Relaxed structures from a DFT study of the aqueous cleavage of the Si-O bond of Si(CH3)3-OSiH3 (a cluster model of a low-k organosilicate) by H2PO4⁻; 3 further explicit waters

They can include metastable forms and fragments. Learned potentials proposed many of the starting structures.

The reactants' complex (3 C, 20 H, 8 O, 1 P and 2 Si atoms, charge -1, singlet), relaxed in B3LYP-D4 in a continuum of water:
34
pbc="F F F"
C 1.989 -0.103 -1.28
Si 0.455 -1.147 -1.41
C 0.521 -2.624 -0.283
C 0.132 -1.642 -3.177
O -0.859 -0.209 -0.897
Si -1.843 0.912 -1.615
O -1.734 1.229 3.227
P -0.827 -0.027 2.828
O -0.804 -0.944 4.006
O -1.635 -0.762 1.647
O 0.494 0.459 2.27
O 2.756 -1.035 2.31
O -1.736 3.301 1.56
O 0.752 2.636 0.735
H 2.862 -0.657 -1.663
H 2.193 0.173 -0.234
H 1.887 0.823 -1.87
H -0.411 -3.208 -0.338
H 0.678 -2.321 0.763
H 1.356 -3.281 -0.578
H -0.805 -2.215 -3.269
H 0.063 -0.761 -3.837
H 0.956 -2.274 -3.547
H -1.038 2.043 -2.138
H -2.596 0.293 -2.732
H -2.786 1.399 -0.585
H -1.748 1.988 2.571
H -1.33 -0.529 0.735
H 2.776 -1.501 1.461
H 1.911 -0.518 2.285
H -0.863 3.149 1.112
H -2.405 3.193 0.867
H 0.695 1.788 1.252
H 0.946 2.372 -0.176

The products' complex (3 C, 20 H, 8 O, 1 P and 2 Si atoms, charge -1, singlet), relaxed in B3LYP-D4 in a continuum of water:
34
pbc="F F F"
C -1.535 -0.026 2.237
Si -0.964 -0.901 0.696
C 0.649 -1.785 0.978
C -2.275 -2.049 0.045
O 0.957 -0.302 -3.585
Si -0.022 -1.631 -3.549
O 0.096 1.793 -2.278
P 0.091 1.564 -0.789
O 1.439 1.438 -0.119
O -0.749 2.745 -0.134
O -0.756 0.247 -0.526
O 1.852 1.625 2.512
O 3.078 -0.247 -1.615
O -0.268 3.325 2.393
H -0.754 0.642 2.631
H -2.438 0.575 2.043
H -1.776 -0.764 3.02
H 0.503 -2.606 1.699
H 1.033 -2.216 0.04
H 1.413 -1.105 1.385
H -2.499 -2.83 0.791
H -1.946 -2.547 -0.88
H -3.208 -1.503 -0.168
H 0.247 -2.471 -2.355
H 0.27 -2.431 -4.763
H -1.454 -1.238 -3.543
H 0.624 0.527 -3.115
H -0.561 2.95 0.835
H 1.727 1.481 1.535
H 1.613 0.781 2.923
H 2.479 -0.367 -2.377
H 2.56 0.347 -1.024
H 0.517 2.746 2.577
H 0.057 4.234 2.479
